Relaxed crystal structures

Eu2GeS4 (P21/m), relaxed in r2SCAN+rVV10:
{"group": "P2_1/m", "cell": {"a": 6.561, "b": 6.663, "c": 7.815, "beta": 92.93}, "sites": [["Eu", "2e", 0.6955, 0.25, 0.4513], ["Eu", "2e", 0.2872, 0.25, 0.9172], ["Ge", "2e", 0.19, 0.25, 0.3041], ["S", "4f", 0.3937, -0.0053, 0.2453], ["S", "2e", 0.9155, 0.25, 0.129], ["S", "2e", 0.1207, 0.25, 0.5745]]}

EuGeF6 (R-3m), relaxed in r2SCAN+rVV10:
{"group": "R-3m", "cell": {"a": 7.066, "c": 6.783}, "sites": [["Eu", "3b", 0, 0, 0.5], ["Ge", "3a", 0, 0, 0], ["F", "18h", 0.1173, -0.1173, 0.1599]]}

LiEuAlF6 (F-43m), relaxed in r2SCAN+rVV10:
{"group": "F-43m", "cell": {"a": 7.536}, "sites": [["Eu", "4c", 0.25, 0.25, 0.25], ["Al", "4a", 0, 0, 0], ["Li", "4b", 0.5, 0.5, 0.5], ["F", "24f", 0.2386, 0, 0]]}

EuB2OF6 (P1), relaxed in r2SCAN+rVV10:
{"group": "P1", "cell": {"a": 4.903, "b": 4.821, "c": 4.665, "alpha": 91.6, "beta": 84.69, "gamma": 82.69}, "sites": [["Eu", "1a", 0.5, 0.5, 0.5], ["B", "1a", 0.1712, 0.0978, 0.1081], ["B", "1a", 0.9113, 0.8283, 0.8073], ["O", "1a", 0.1622, 0.8845, 0.9013], ["F", "1a", 0.3506, 0.0135, 0.3279], ["F", "1a", 0.9092, 0.1918, 0.2493], ["F", "1a", 0.2818, 0.3394, -0.0024], ["F", "1a", 0.7297, 0.0634, 0.7448], ["F", "1a", 0.9748, 0.6565, 0.5413], ["F", "1a", 0.7486, 0.6632, -0.0142]]}

EuB2OF6 (P1), relaxed in r2SCAN:
{"group": "P1", "cell": {"a": 4.934, "b": 4.846, "c": 4.736, "alpha": 91.89, "beta": 84.91, "gamma": 82.58}, "sites": [["Eu", "1a", 0.5, 0.5, 0.5], ["B", "1a", 0.1682, 0.1013, 0.1031], ["B", "1a", 0.9118, 0.8313, 0.8032], ["O", "1a", 0.16, 0.8887, 0.8982], ["F", "1a", 0.3392, 0.0155, 0.3254], ["F", "1a", 0.9058, 0.2012, 0.2345], ["F", "1a", 0.2862, 0.3375, -0.0035], ["F", "1a", 0.7353, 0.064, 0.7287], ["F", "1a", 0.9766, 0.6509, 0.5465], ["F", "1a", 0.7459, 0.6767, -0.0179]]}

EuB2OF6 (P1), relaxed in r2SCAN+rVV10:
{"group": "P1", "cell": {"a": 6.378, "b": 6.535, "c": 6.706, "alpha": 84.28, "beta": 63.4, "gamma": 61.08}, "sites": [["Eu", "1a", 0, 0, 0], ["Eu", "1a", 0.1277, 0.431, 0.519], ["B", "1a", 0.451, 0.3093, 0.8919], ["B", "1a", 0.5245, 0.7601, 0.4535], ["B", "1a", 0.6821, 0.706, 0.0433], ["B", "1a", 0.8197, 0.1216, 0.4956], ["O", "1a", 0.6973, 0.7612, 0.2318], ["O", "1a", 0.7205, 0.2039, 0.7203], ["F", "1a", 0.284, 0.9903, 0.5674], ["F", "1a", 0.2919, 0.2362, 0.8567], ["F", "1a", 0.3083, 0.5589, 0.9232], ["F", "1a", 0.4215, 0.6074, 0.4703], ["F", "1a", 0.4279, 0.837, 0.0533], ["F", "1a", 0.4544, 0.2472, 0.103], ["F", "1a", 0.6227, 0.1701, 0.4215], ["F", "1a", 0.6524, 0.6978, 0.5924], ["F", "1a", 0.7752, 0.4609, 0.9873], ["F", "1a", 0.8684, 0.7547, 0.8492], ["F", "1a", 0.9708, 0.229, 0.3454], ["F", "1a", 0.9936, 0.8746, 0.4258]]}

EuB2OF6 (P-1), relaxed in r2SCAN+rVV10:
{"group": "P-1", "cell": {"a": 9.87, "b": 4.856, "c": 4.688, "alpha": 92.2, "beta": 84.53, "gamma": 82.13}, "sites": [["Eu", "1a", 0, 0, 0], ["Eu", "1d", 0.5, 0, 0], ["B", "2i", 0.3229, 0.5992, 0.5899], ["B", "2i", 0.2009, 0.3184, 0.2876], ["O", "2i", 0.322, 0.3747, 0.3928], ["F", "2i", 0.3951, 0.525, 0.832], ["F", "2i", 0.1875, 0.7149, 0.6918], ["F", "2i", 0.391, 0.8192, 0.4735], ["F", "2i", 0.1155, 0.5441, 0.1853], ["F", "2i", 0.2391, 0.1211, 0.0405], ["F", "2i", 0.1094, 0.1837, 0.4702]]}

EuSiF6 (P42/mcm), relaxed in r2SCAN+rVV10:
{"group": "P4_2/mcm", "cell": {"a": 4.706, "c": 8.955}, "sites": [["Eu", "2d", 0.5, 0.5, 0.25], ["Si", "2a", 0, 0, 0], ["F", "4i", 0.2575, 0.2575, 0], ["F", "8o", 0.179, 0.179, 0.3676]]}

EuSiF6 (R-3), relaxed in r2SCAN+rVV10:
{"group": "R-3", "cell": {"a": 5.038, "c": 14.079}, "sites": [["Eu", "3b", 0, 0, 0.5], ["Si", "3a", 0, 0, 0], ["F", "18f", 0.2973, 0.2412, 0.0696]]}
